Relaxed structures from a DFT study of an adlayer of tmeda on Ni/Si-terminated NiSi(111)

They can include metastable forms and reference structures, such as a clean host or a free molecule. Learned potentials proposed many of the starting structures, and made any amorphous part.

A slab (C6H16N2Ni56Si64), relaxed in rev-vdW-DF2 with the first 68 atoms held:
144
Lattice="12.7812 0 0 -2.3901 12.0786 0 0 0 27.5" pbc="T T F"
Si 12.391 1.375 6
Si 5.402 4.395 6
Si 11.195 7.415 6
Si 4.207 10.434 6
Ni 7.761 0.351 6.214
Ni 0.773 3.371 6.214
Ni 6.566 6.391 6.214
Ni -0.422 9.41 6.214
Si 2.795 2.331 6.349
Si 8.588 5.351 6.349
Si 1.6 8.37 6.349
Si 7.393 11.39 6.349
Si 8.068 2.721 6.425
Si 1.08 5.741 6.425
Si 6.873 8.76 6.425
Si -0.115 11.78 6.425
Ni 10.09 1.681 6.56
Ni 3.102 4.701 6.56
Ni 8.895 7.721 6.56
Ni 1.907 10.74 6.56
Si 5.46 0.657 6.774
Si 11.253 3.677 6.774
Si 4.265 6.697 6.774
Si 10.058 9.716 6.774
Ni 4.741 2.824 7.511
Ni 10.534 5.844 7.511
Ni 3.546 8.863 7.511
Ni 9.339 11.883 7.511
Ni 1.213 1.257 7.78
Ni 7.007 4.277 7.78
Ni 0.018 7.296 7.78
Ni 5.811 10.316 7.78
Si 7.483 0.404 8.517
Si 0.494 3.424 8.517
Si 6.288 6.443 8.517
Si -0.701 9.463 8.517
Ni 8.646 2.4 8.731
Ni 1.658 5.42 8.731
Ni 7.451 8.439 8.731
Ni 0.463 11.459 8.731
Si 10.668 1.36 8.866
Si 3.16 1.75 8.942
Si 3.68 4.379 8.866
Si 8.953 4.77 8.942
Si 9.473 7.399 8.866
Si 1.965 7.789 8.942
Si 2.485 10.419 8.866
Si 7.758 10.809 8.942
Ni 5.182 0.71 9.077
Ni 10.975 3.73 9.077
Ni 3.987 6.749 9.077
Ni 9.78 9.769 9.077
Si 6.345 2.706 9.291
Si -0.643 5.725 9.291
Si 5.15 8.745 9.291
Si -1.838 11.765 9.291
Ni -0.167 1.853 10.028
Ni 5.627 4.873 10.028
Ni -1.362 7.892 10.028
Ni 4.432 10.912 10.028
Ni 9.087 0.286 10.296
Ni 2.099 3.305 10.296
Ni 7.892 6.325 10.296
Ni 0.903 9.345 10.296
Si 8.368 2.453 11.033
Si 1.38 5.472 11.033
Si 7.173 8.492 11.033
Si 0.185 11.512 11.033
Ni 3.736 1.416 11.207
Ni 9.511 4.443 11.224
Ni 2.532 7.464 11.223
Ni 8.323 10.513 11.257
Si 5.762 0.374 11.418
Si 11.532 3.393 11.415
Si 4.546 6.406 11.409
Si 10.334 9.429 11.414
Si 11.023 0.801 11.453
Si 4.027 3.789 11.494
Si 9.816 6.812 11.498
Si 2.827 9.846 11.479
Ni 6.053 2.74 11.565
Ni -0.939 5.765 11.576
Ni 4.854 8.789 11.577
Ni -2.125 11.809 11.576
Si 1.444 1.729 11.784
Si 7.224 4.756 11.805
Si 0.246 7.761 11.789
Si 6.035 10.783 11.768
Ni 0.703 3.906 12.531
Ni -0.491 9.941 12.516
Ni 6.481 6.946 12.553
Ni 7.629 0.925 12.715
Ni 2.936 5.355 12.846
Ni 9.939 2.35 12.865
Ni 8.745 8.383 12.862
Ni 1.765 11.406 12.884
Si 3.437 1.419 13.561
Si 9.193 4.419 13.611
Si 2.219 7.411 13.62
Si 7.956 10.415 13.639
Ni 11.522 0.437 13.652
Ni 4.491 3.537 13.741
Ni 10.312 6.511 13.73
Ni 3.305 9.512 13.694
Si 6.449 2.49 13.89
Si -0.543 5.351 13.946
Si 5.243 8.41 13.945
Ni 5.62 10.682 13.949
Si -1.704 11.389 13.932
Ni 1.072 1.593 13.976
Si 11.924 2.83 13.999
Ni 6.837 4.728 14.008
Si 4.871 5.902 14.009
Ni -0.136 7.632 13.981
Si 10.718 8.883 14.025
Si 3.634 11.837 14.136
Si 9.336 0.53 14.223
Si 1.075 9.568 14.238
Si 2.262 3.544 14.286
Si 8.097 6.607 14.268
H 3.617 0.147 16.162
H 4.498 1.706 16.22
H 8.551 2.805 16.205
H 11.451 0.618 16.326
N 9.334 0.813 16.299
H 6.87 1.707 16.277
H 10.319 2.681 16.327
N 3.329 12.053 16.34
H 5.749 11.191 16.402
C 4.452 0.687 16.628
H 8.166 11.172 16.583
C 9.371 2.253 16.68
H 4.095 10.083 16.652
H 2.332 10.226 16.672
C 10.578 0.167 16.815
C 8.186 0.08 16.93
C 6.833 0.792 16.892
C 3.264 10.718 16.982
H 4.294 0.735 17.721
H 9.314 2.345 17.778
H 10.628 0.316 17.907
H 6.547 1.102 17.913
H 6.08 11.963 17.978
H 3.272 10.832 18.081

A slab (C6H16N2Ni56Si64), relaxed in rev-vdW-DF2 with the first 68 atoms held:
144
Lattice="12.7812 0 0 -2.3901 12.0786 0 0 0 27.5" pbc="T T F"
Si 12.391 1.375 6
Si 5.402 4.395 6
Si 11.195 7.415 6
Si 4.207 10.434 6
Ni 7.761 0.351 6.214
Ni 0.773 3.371 6.214
Ni 6.566 6.391 6.214
Ni -0.422 9.41 6.214
Si 2.795 2.331 6.349
Si 8.588 5.351 6.349
Si 1.6 8.37 6.349
Si 7.393 11.39 6.349
Si 8.068 2.721 6.425
Si 1.08 5.741 6.425
Si 6.873 8.76 6.425
Si -0.115 11.78 6.425
Ni 10.09 1.681 6.56
Ni 3.102 4.701 6.56
Ni 8.895 7.721 6.56
Ni 1.907 10.74 6.56
Si 5.46 0.657 6.774
Si 11.253 3.677 6.774
Si 4.265 6.697 6.774
Si 10.058 9.716 6.774
Ni 4.741 2.824 7.511
Ni 10.534 5.844 7.511
Ni 3.546 8.863 7.511
Ni 9.339 11.883 7.511
Ni 1.213 1.257 7.78
Ni 7.007 4.277 7.78
Ni 0.018 7.296 7.78
Ni 5.811 10.316 7.78
Si 7.483 0.404 8.517
Si 0.494 3.424 8.517
Si 6.288 6.443 8.517
Si -0.701 9.463 8.517
Ni 8.646 2.4 8.731
Ni 1.658 5.42 8.731
Ni 7.451 8.439 8.731
Ni 0.463 11.459 8.731
Si 10.668 1.36 8.866
Si 3.16 1.75 8.942
Si 3.68 4.379 8.866
Si 8.953 4.77 8.942
Si 9.473 7.399 8.866
Si 1.965 7.789 8.942
Si 2.485 10.419 8.866
Si 7.758 10.809 8.942
Ni 5.182 0.71 9.077
Ni 10.975 3.73 9.077
Ni 3.987 6.749 9.077
Ni 9.78 9.769 9.077
Si 6.345 2.706 9.291
Si -0.643 5.725 9.291
Si 5.15 8.745 9.291
Si -1.838 11.765 9.291
Ni -0.167 1.853 10.028
Ni 5.627 4.873 10.028
Ni -1.362 7.892 10.028
Ni 4.432 10.912 10.028
Ni 9.087 0.286 10.296
Ni 2.099 3.305 10.296
Ni 7.892 6.325 10.296
Ni 0.903 9.345 10.296
Si 8.368 2.453 11.033
Si 1.38 5.472 11.033
Si 7.173 8.492 11.033
Si 0.185 11.512 11.033
Ni 3.745 1.419 11.234
Ni 9.525 4.438 11.22
Ni 2.532 7.46 11.22
Ni 8.319 10.506 11.251
Si 5.784 0.379 11.437
Si 11.531 3.384 11.416
Si 4.542 6.407 11.399
Si 10.326 9.418 11.418
Si 11.026 0.792 11.451
Si 4.036 3.785 11.466
Si 9.82 6.803 11.494
Si 2.838 9.83 11.477
Ni 6.068 2.741 11.591
Ni -0.937 5.76 11.571
Ni 4.86 8.787 11.582
Ni -2.124 11.801 11.575
Si 1.448 1.723 11.784
Si 7.245 4.739 11.771
Si 0.246 7.758 11.79
Si 6.017 10.8 11.766
Ni 0.7 3.903 12.525
Ni 6.482 6.92 12.53
Ni -0.501 9.93 12.523
Ni 7.668 0.948 12.709
Ni 2.936 5.341 12.834
Ni 1.732 11.367 12.83
Ni 9.951 2.324 12.882
Ni 8.736 8.347 12.862
Si 3.437 1.377 13.613
Si 9.188 4.373 13.628
Si 2.214 7.398 13.618
Si 7.971 10.389 13.608
Ni 11.534 0.412 13.651
Ni 4.457 3.503 13.706
Ni 10.292 6.478 13.729
Ni 3.305 9.505 13.716
Ni 6.81 4.596 13.934
Si -0.551 5.345 13.941
Si 5.249 8.382 13.94
Ni 5.624 10.663 13.944
Si -1.716 11.365 13.938
Ni 1.073 1.574 13.978
Si 11.928 2.814 13.977
Si 4.888 5.862 13.971
Ni -0.143 7.626 13.981
Si 10.7 8.854 14.017
Si 3.661 11.867 13.973
Si 6.257 2.312 14.176
Si 1.082 9.559 14.248
Si 9.368 0.484 14.25
Si 2.25 3.534 14.269
Si 8.056 6.517 14.261
H 8.183 2.817 16.24
H 7.423 0.112 16.308
N 9.452 0.554 16.368
H 8.514 11.082 16.373
H 11.423 1.286 16.535
N 6.192 2.365 16.549
H 10.19 2.56 16.466
H 6.432 4.465 16.541
H 6.816 10.526 16.515
H 4.745 3.899 16.587
H 5.481 0.362 16.726
H 4.245 1.632 16.774
C 7.536 11.294 16.826
C 8.079 0.746 16.928
C 10.417 1.568 16.873
C 7.606 2.196 16.947
C 5.757 3.707 16.966
C 5.26 1.369 17.103
H 7.627 11.309 17.925
H 8.071 0.332 17.951
H 10.384 1.592 17.975
H 7.755 2.626 17.956
H 5.766 3.779 18.07
H 5.291 1.369 18.209

A slab (C6H16N2Ni56Si64), relaxed in rev-vdW-DF2 with the first 68 atoms held:
144
Lattice="12.7812 0 0 -2.3901 12.0786 0 0 0 27.5" pbc="T T F"
Si 12.391 1.375 6
Si 5.402 4.395 6
Si 11.195 7.415 6
Si 4.207 10.434 6
Ni 7.761 0.351 6.214
Ni 0.773 3.371 6.214
Ni 6.566 6.391 6.214
Ni -0.422 9.41 6.214
Si 2.795 2.331 6.349
Si 8.588 5.351 6.349
Si 1.6 8.37 6.349
Si 7.393 11.39 6.349
Si 8.068 2.721 6.425
Si 1.08 5.741 6.425
Si 6.873 8.76 6.425
Si -0.115 11.78 6.425
Ni 10.09 1.681 6.56
Ni 3.102 4.701 6.56
Ni 8.895 7.721 6.56
Ni 1.907 10.74 6.56
Si 5.46 0.657 6.774
Si 11.253 3.677 6.774
Si 4.265 6.697 6.774
Si 10.058 9.716 6.774
Ni 4.741 2.824 7.511
Ni 10.534 5.844 7.511
Ni 3.546 8.863 7.511
Ni 9.339 11.883 7.511
Ni 1.213 1.257 7.78
Ni 7.007 4.277 7.78
Ni 0.018 7.296 7.78
Ni 5.811 10.316 7.78
Si 7.483 0.404 8.517
Si 0.494 3.424 8.517
Si 6.288 6.443 8.517
Si -0.701 9.463 8.517
Ni 8.646 2.4 8.731
Ni 1.658 5.42 8.731
Ni 7.451 8.439 8.731
Ni 0.463 11.459 8.731
Si 10.668 1.36 8.866
Si 3.16 1.75 8.942
Si 3.68 4.379 8.866
Si 8.953 4.77 8.942
Si 9.473 7.399 8.866
Si 1.965 7.789 8.942
Si 2.485 10.419 8.866
Si 7.758 10.809 8.942
Ni 5.182 0.71 9.077
Ni 10.975 3.73 9.077
Ni 3.987 6.749 9.077
Ni 9.78 9.769 9.077
Si 6.345 2.706 9.291
Si -0.643 5.725 9.291
Si 5.15 8.745 9.291
Si -1.838 11.765 9.291
Ni -0.167 1.853 10.028
Ni 5.627 4.873 10.028
Ni -1.362 7.892 10.028
Ni 4.432 10.912 10.028
Ni 9.087 0.286 10.296
Ni 2.099 3.305 10.296
Ni 7.892 6.325 10.296
Ni 0.903 9.345 10.296
Si 8.368 2.453 11.033
Si 1.38 5.472 11.033
Si 7.173 8.492 11.033
Si 0.185 11.512 11.033
Ni 9.529 4.446 11.222
Ni 2.527 7.456 11.228
Ni 8.322 10.481 11.229
Ni 3.725 1.45 11.258
Si 5.737 0.371 11.414
Si 11.553 3.391 11.408
Si 4.536 6.403 11.415
Si 10.341 9.426 11.412
Si 11.022 0.768 11.473
Si 4.025 3.825 11.494
Si 9.828 6.815 11.477
Si 2.824 9.833 11.495
Ni 6.046 2.758 11.592
Ni -0.928 5.764 11.573
Ni 4.847 8.785 11.555
Ni -2.123 11.806 11.589
Si 1.441 1.72 11.745
Si 7.243 4.745 11.777
Si 0.244 7.768 11.802
Si 6.031 10.789 11.796
Ni 7.676 0.895 12.54
Ni -0.497 9.944 12.538
Ni 0.7 3.923 12.616
Ni 6.465 6.94 12.57
Ni 9.919 2.31 12.827
Ni 8.739 8.373 12.848
Ni 2.972 5.375 12.94
Ni 1.748 11.397 12.858
Si 3.395 1.353 13.645
Si 9.213 4.363 13.615
Si 2.231 7.457 13.61
Si 7.989 10.421 13.627
Ni 11.486 0.436 13.705
Ni 4.501 3.482 13.735
Ni 10.317 6.498 13.707
Ni 3.312 9.559 13.731
Ni 1.021 1.557 13.909
Si 11.861 2.793 13.936
Si -0.527 5.404 13.917
Si 5.271 8.464 13.868
Si 6.431 2.347 13.953
Ni 6.837 4.623 13.96
Ni -0.131 7.673 14.004
Si 10.698 8.871 14.018
Ni 5.646 10.713 13.993
Si -1.771 11.362 13.957
Si 3.702 11.923 14.026
Si 4.908 5.89 14.114
Si 2.295 3.476 14.249
Si 8.114 6.52 14.165
Si 9.276 0.532 14.255
Si 1.085 9.603 14.28
H 2.378 5.682 15.969
N 2.084 3.65 16.343
H 0.163 2.75 16.423
H 4.647 4.152 16.351
H 0.153 4.54 16.408
N 4.813 6.205 16.506
H 3.119 7.509 16.512
H 3.769 2.358 16.608
H 6.718 7.109 16.621
H 2.174 1.582 16.724
H 6.724 5.326 16.695
H 4.692 8.299 16.671
C 0.666 3.65 16.796
C 2.668 4.968 16.756
C 2.747 2.481 16.986
C 4.178 4.952 16.951
C 6.192 6.23 17.02
C 4.111 7.417 16.971
H 2.17 5.28 17.689
H 0.648 3.664 17.899
H 4.425 4.771 18.016
H 2.752 2.617 18.08
H 6.182 6.282 18.126
H 4.014 7.407 18.073

A slab (C6H16N2Ni56Si64), relaxed in rev-vdW-DF2 with the first 68 atoms held:
144
Lattice="12.7812 0 0 -2.3901 12.0786 0 0 0 27.5" pbc="T T F"
Si 12.391 1.375 6
Si 5.402 4.395 6
Si 11.195 7.415 6
Si 4.207 10.434 6
Ni 7.761 0.351 6.214
Ni 0.773 3.371 6.214
Ni 6.566 6.391 6.214
Ni -0.422 9.41 6.214
Si 2.795 2.331 6.349
Si 8.588 5.351 6.349
Si 1.6 8.37 6.349
Si 7.393 11.39 6.349
Si 8.068 2.721 6.425
Si 1.08 5.741 6.425
Si 6.873 8.76 6.425
Si -0.115 11.78 6.425
Ni 10.09 1.681 6.56
Ni 3.102 4.701 6.56
Ni 8.895 7.721 6.56
Ni 1.907 10.74 6.56
Si 5.46 0.657 6.774
Si 11.253 3.677 6.774
Si 4.265 6.697 6.774
Si 10.058 9.716 6.774
Ni 4.741 2.824 7.511
Ni 10.534 5.844 7.511
Ni 3.546 8.863 7.511
Ni 9.339 11.883 7.511
Ni 1.213 1.257 7.78
Ni 7.007 4.277 7.78
Ni 0.018 7.296 7.78
Ni 5.811 10.316 7.78
Si 7.483 0.404 8.517
Si 0.494 3.424 8.517
Si 6.288 6.443 8.517
Si -0.701 9.463 8.517
Ni 8.646 2.4 8.731
Ni 1.658 5.42 8.731
Ni 7.451 8.439 8.731
Ni 0.463 11.459 8.731
Si 10.668 1.36 8.866
Si 3.16 1.75 8.942
Si 3.68 4.379 8.866
Si 8.953 4.77 8.942
Si 9.473 7.399 8.866
Si 1.965 7.789 8.942
Si 2.485 10.419 8.866
Si 7.758 10.809 8.942
Ni 5.182 0.71 9.077
Ni 10.975 3.73 9.077
Ni 3.987 6.749 9.077
Ni 9.78 9.769 9.077
Si 6.345 2.706 9.291
Si -0.643 5.725 9.291
Si 5.15 8.745 9.291
Si -1.838 11.765 9.291
Ni -0.167 1.853 10.028
Ni 5.627 4.873 10.028
Ni -1.362 7.892 10.028
Ni 4.432 10.912 10.028
Ni 9.087 0.286 10.296
Ni 2.099 3.305 10.296
Ni 7.892 6.325 10.296
Ni 0.903 9.345 10.296
Si 8.368 2.453 11.033
Si 1.38 5.472 11.033
Si 7.173 8.492 11.033
Si 0.185 11.512 11.033
Ni 3.725 1.422 11.226
Ni 2.539 7.459 11.226
Ni 8.325 10.48 11.212
Ni 9.509 4.472 11.291
Si 5.732 0.356 11.412
Si 11.521 3.386 11.414
Si 4.562 6.402 11.423
Si 10.339 9.426 11.408
Si 11.015 0.774 11.484
Si 4.03 3.791 11.477
Si 9.829 6.829 11.463
Si 2.833 9.828 11.488
Ni 6.05 2.743 11.577
Ni -0.938 5.767 11.581
Ni 4.858 8.779 11.574
Ni -2.134 11.801 11.573
Si 1.44 1.721 11.792
Si 7.225 4.739 11.78
Si 0.253 7.762 11.787
Si 6.037 10.78 11.787
Ni 7.668 0.889 12.532
Ni 0.693 3.896 12.521
Ni -0.492 9.941 12.526
Ni 6.484 6.943 12.615
Ni 2.935 5.334 12.84
Ni 9.929 2.334 12.859
Ni 8.748 8.364 12.853
Ni 1.745 11.383 12.856
Si 3.409 1.36 13.629
Si 2.23 7.402 13.623
Si 8.013 10.421 13.588
Ni 11.503 0.449 13.715
Ni 4.497 3.468 13.71
Ni 10.288 6.469 13.7
Ni 3.295 9.525 13.723
Si 9.199 4.357 13.761
Si 6.422 2.339 13.935
Si -0.561 5.332 13.929
Si 5.219 8.409 13.928
Si -1.736 11.383 13.941
Ni 1.051 1.59 13.985
Si 11.9 2.825 14.002
Ni 6.83 4.625 13.972
Si 4.87 5.83 13.991
Ni -0.136 7.613 13.978
Si 10.726 8.857 13.976
Ni 5.634 10.679 13.98
Si 3.694 11.899 14.018
Si 9.281 0.486 14.177
Si 2.274 3.522 14.246
Si 8.084 6.582 14.264
Si 1.075 9.556 14.255
H 7.597 9.133 16.022
H 9.325 8.682 16.196
N 7.952 7.06 16.312
H 8.32 2.28 16.377
H 9.907 6.325 16.393
H 7.737 4.507 16.545
H 5.917 7.595 16.535
H 10.025 1.78 16.597
H 6.22 5.847 16.645
C 8.306 8.486 16.554
N 9.676 3.845 16.741
C 9.244 2.47 16.947
C 6.609 6.834 16.918
C 8.995 6.224 17.001
H 11.685 3.345 17.071
C 8.616 4.751 17.166
H 11.348 5.08 17.171
C 10.95 4.086 17.416
H 8.254 8.686 17.637
H 9.041 2.254 18.02
H 9.18 6.692 17.983
H 6.69 6.926 18.013
H 8.33 4.552 18.226
H 10.852 4 18.521

A slab (C6H16N2Ni56Si64), relaxed in rev-vdW-DF2 with the first 68 atoms held:
144
Lattice="12.7812 0 0 -2.3901 12.0786 0 0 0 27.5" pbc="T T F"
Si 12.391 1.375 6
Si 5.402 4.395 6
Si 11.195 7.415 6
Si 4.207 10.434 6
Ni 7.761 0.351 6.214
Ni 0.773 3.371 6.214
Ni 6.566 6.391 6.214
Ni -0.422 9.41 6.214
Si 2.795 2.331 6.349
Si 8.588 5.351 6.349
Si 1.6 8.37 6.349
Si 7.393 11.39 6.349
Si 8.068 2.721 6.425
Si 1.08 5.741 6.425
Si 6.873 8.76 6.425
Si -0.115 11.78 6.425
Ni 10.09 1.681 6.56
Ni 3.102 4.701 6.56
Ni 8.895 7.721 6.56
Ni 1.907 10.74 6.56
Si 5.46 0.657 6.774
Si 11.253 3.677 6.774
Si 4.265 6.697 6.774
Si 10.058 9.716 6.774
Ni 4.741 2.824 7.511
Ni 10.534 5.844 7.511
Ni 3.546 8.863 7.511
Ni 9.339 11.883 7.511
Ni 1.213 1.257 7.78
Ni 7.007 4.277 7.78
Ni 0.018 7.296 7.78
Ni 5.811 10.316 7.78
Si 7.483 0.404 8.517
Si 0.494 3.424 8.517
Si 6.288 6.443 8.517
Si -0.701 9.463 8.517
Ni 8.646 2.4 8.731
Ni 1.658 5.42 8.731
Ni 7.451 8.439 8.731
Ni 0.463 11.459 8.731
Si 10.668 1.36 8.866
Si 3.16 1.75 8.942
Si 3.68 4.379 8.866
Si 8.953 4.77 8.942
Si 9.473 7.399 8.866
Si 1.965 7.789 8.942
Si 2.485 10.419 8.866
Si 7.758 10.809 8.942
Ni 5.182 0.71 9.077
Ni 10.975 3.73 9.077
Ni 3.987 6.749 9.077
Ni 9.78 9.769 9.077
Si 6.345 2.706 9.291
Si -0.643 5.725 9.291
Si 5.15 8.745 9.291
Si -1.838 11.765 9.291
Ni -0.167 1.853 10.028
Ni 5.627 4.873 10.028
Ni -1.362 7.892 10.028
Ni 4.432 10.912 10.028
Ni 9.087 0.286 10.296
Ni 2.099 3.305 10.296
Ni 7.892 6.325 10.296
Ni 0.903 9.345 10.296
Si 8.368 2.453 11.033
Si 1.38 5.472 11.033
Si 7.173 8.492 11.033
Si 0.185 11.512 11.033
Ni 9.527 4.439 11.226
Ni 2.532 7.46 11.213
Ni 8.323 10.481 11.226
Ni 3.715 1.452 11.293
Si 5.727 0.367 11.414
Si 11.55 3.382 11.423
Si 4.546 6.406 11.407
Si 10.329 9.415 11.412
Si 11.017 0.771 11.477
Si 4.036 3.808 11.463
Si 9.821 6.808 11.488
Si 2.833 9.833 11.483
Ni 6.051 2.747 11.581
Ni -0.935 5.76 11.574
Ni 4.854 8.781 11.573
Ni -2.134 11.802 11.576
Si 1.431 1.719 11.78
Si 7.242 4.742 11.787
Si 0.244 7.76 11.787
Si 6.038 10.78 11.792
Ni 7.681 0.876 12.521
Ni 6.496 6.921 12.525
Ni -0.516 9.948 12.532
Ni 0.691 3.923 12.614
Ni 9.923 2.314 12.84
Ni 2.955 5.343 12.853
Ni 8.733 8.364 12.856
Ni 1.745 11.393 12.859
Si 9.218 4.382 13.623
Si 2.22 7.399 13.588
Si 8.007 10.419 13.629
Ni 11.484 0.448 13.709
Ni 4.494 3.446 13.7
Ni 10.283 6.505 13.723
Ni 3.321 9.506 13.714
Si 3.404 1.334 13.769
Si 6.426 2.311 13.93
Si -0.574 5.389 13.927
Si 5.253 8.362 13.941
Si -1.762 11.398 13.933
Ni 1.035 1.606 13.972
Si 11.858 2.811 13.992
Ni 6.852 4.592 13.978
Si 4.933 5.836 13.974
Ni -0.16 7.658 13.98
Si 10.682 8.879 14.018
Ni 5.649 10.648 13.985
Si 3.717 11.882 14.002
Si 9.261 0.502 14.247
Si 1.099 9.542 14.171
Si 2.291 3.562 14.264
Si 8.062 6.535 14.256
H 1.842 6.124 16.023
H 3.562 5.643 16.202
N 2.16 4.045 16.313
H 4.104 3.282 16.402
H 0.058 11.339 16.36
H 1.901 1.498 16.539
H 0.136 4.617 16.534
H 0.406 2.863 16.639
C 2.539 5.465 16.557
H 1.754 10.811 16.584
N 3.829 0.802 16.729
C 0.813 3.842 16.915
C 0.984 11.513 16.932
C 3.187 3.191 17.005
H 5.829 0.265 17.053
C 2.785 1.724 17.161
H 5.524 2.006 17.159
C 5.108 1.018 17.402
H 2.488 5.664 17.64
H 3.373 3.653 17.989
H 0.893 3.93 18.012
H 0.775 11.3 18.004
H 2.498 1.522 18.22
H 5.011 0.931 18.507

A slab (C12H32N4Ni56Si64), relaxed in rev-vdW-DF2 with the first 68 atoms held:
168
Lattice="12.7812 0 0 -2.3901 12.0786 0 0 0 27.5" pbc="T T F"
Si 12.391 1.375 6
Si 5.402 4.395 6
Si 11.195 7.415 6
Si 4.207 10.434 6
Ni 7.761 0.351 6.214
Ni 0.773 3.371 6.214
Ni 6.566 6.391 6.214
Ni -0.422 9.41 6.214
Si 2.795 2.331 6.349
Si 8.588 5.351 6.349
Si 1.6 8.37 6.349
Si 7.393 11.39 6.349
Si 8.068 2.721 6.425
Si 1.08 5.741 6.425
Si 6.873 8.76 6.425
Si -0.115 11.78 6.425
Ni 10.09 1.681 6.56
Ni 3.102 4.701 6.56
Ni 8.895 7.721 6.56
Ni 1.907 10.74 6.56
Si 5.46 0.657 6.774
Si 11.253 3.677 6.774
Si 4.265 6.697 6.774
Si 10.058 9.716 6.774
Ni 4.741 2.824 7.511
Ni 10.534 5.844 7.511
Ni 3.546 8.863 7.511
Ni 9.339 11.883 7.511
Ni 1.213 1.257 7.78
Ni 7.007 4.277 7.78
Ni 0.018 7.296 7.78
Ni 5.811 10.316 7.78
Si 7.483 0.404 8.517
Si 0.494 3.424 8.517
Si 6.288 6.443 8.517
Si -0.701 9.463 8.517
Ni 8.646 2.4 8.731
Ni 1.658 5.42 8.731
Ni 7.451 8.439 8.731
Ni 0.463 11.459 8.731
Si 10.668 1.36 8.866
Si 3.16 1.75 8.942
Si 3.68 4.379 8.866
Si 8.953 4.77 8.942
Si 9.473 7.399 8.866
Si 1.965 7.789 8.942
Si 2.485 10.419 8.866
Si 7.758 10.809 8.942
Ni 5.182 0.71 9.077
Ni 10.975 3.73 9.077
Ni 3.987 6.749 9.077
Ni 9.78 9.769 9.077
Si 6.345 2.706 9.291
Si -0.643 5.725 9.291
Si 5.15 8.745 9.291
Si -1.838 11.765 9.291
Ni -0.167 1.853 10.028
Ni 5.627 4.873 10.028
Ni -1.362 7.892 10.028
Ni 4.432 10.912 10.028
Ni 9.087 0.286 10.296
Ni 2.099 3.305 10.296
Ni 7.892 6.325 10.296
Ni 0.903 9.345 10.296
Si 8.368 2.453 11.033
Si 1.38 5.472 11.033
Si 7.173 8.492 11.033
Si 0.185 11.512 11.033
Ni 3.734 1.418 11.21
Ni 2.539 7.458 11.211
Ni 9.514 4.471 11.26
Ni 8.319 10.51 11.26
Si 5.76 0.376 11.413
Si 11.53 3.397 11.419
Si 4.565 6.415 11.413
Si 10.335 9.436 11.42
Si 11.022 0.8 11.459
Si 4.02 3.805 11.483
Si 9.827 6.839 11.459
Si 2.825 9.845 11.482
Ni 6.049 2.75 11.576
Ni -0.93 5.77 11.581
Ni 4.854 8.789 11.577
Ni -2.125 11.809 11.581
Si 1.445 1.726 11.783
Si 7.226 4.75 11.774
Si 0.25 7.765 11.783
Si 6.031 10.789 11.773
Ni 0.714 3.896 12.516
Ni -0.481 9.935 12.516
Ni 7.643 0.93 12.674
Ni 6.449 6.97 12.673
Ni 9.944 2.35 12.875
Ni 2.948 5.369 12.873
Ni 8.749 8.389 12.875
Ni 1.753 11.408 12.873
Si 3.425 1.413 13.567
Si 9.141 4.384 13.635
Si 2.23 7.451 13.567
Si 7.947 10.423 13.635
Ni 11.525 0.429 13.66
Ni 4.482 3.517 13.711
Ni 10.329 6.469 13.662
Ni 3.286 9.556 13.711
Si 6.424 2.452 13.913
Si -0.502 5.334 13.943
Si 5.227 8.489 13.915
Si -1.696 11.373 13.942
Ni 1.075 1.575 13.977
Si 11.94 2.825 14.011
Ni 6.806 4.699 13.963
Ni -0.12 7.614 13.976
Si 10.745 8.864 14.011
Ni 5.612 10.736 13.962
Si 4.823 5.853 14.101
Si 3.629 11.89 14.1
Si 9.337 0.547 14.216
Si 8.141 6.587 14.217
Si 2.248 3.544 14.289
Si 1.053 9.584 14.289
H 4.498 1.721 16.236
H 8.536 2.815 16.241
H 3.301 7.759 16.242
H 7.335 8.855 16.242
H 3.618 0.169 16.276
N 9.333 0.842 16.345
H 6.867 1.721 16.31
H 10.307 2.708 16.338
H 2.42 6.206 16.271
N 8.133 6.882 16.347
H 5.666 7.761 16.316
H 9.106 8.748 16.342
H 11.449 0.664 16.353
H 6.919 5.2 16.389
H 10.25 6.707 16.358
H 5.727 11.239 16.39
N 5.714 0.01 16.462
N 4.516 6.047 16.462
H 9.371 5.176 16.59
H 8.177 11.214 16.589
C 4.455 0.732 16.713
C 9.367 2.278 16.716
C 3.256 6.767 16.713
C 8.167 8.318 16.718
C 10.581 0.203 16.843
H 5.295 4.096 16.769
H 3.53 4.22 16.76
C 9.382 6.244 16.846
H 4.101 10.137 16.774
H 2.336 10.264 16.766
C 8.186 0.103 16.964
C 6.839 0.828 16.961
C 6.987 6.141 16.966
C 5.64 6.865 16.964
C 4.451 4.719 17.093
C 3.258 10.763 17.097
H 4.29 0.851 17.802
H 9.327 2.384 17.816
H 3.087 6.88 17.803
H 8.125 8.424 17.818
H 10.641 0.333 17.939
H 9.44 6.372 17.942
H 6.597 1.176 17.986
H 7.278 5.896 18.003
H 5.396 7.21 17.991
H 6.086 11.938 18.002
H 4.441 4.813 18.198
H 3.248 10.86 18.201
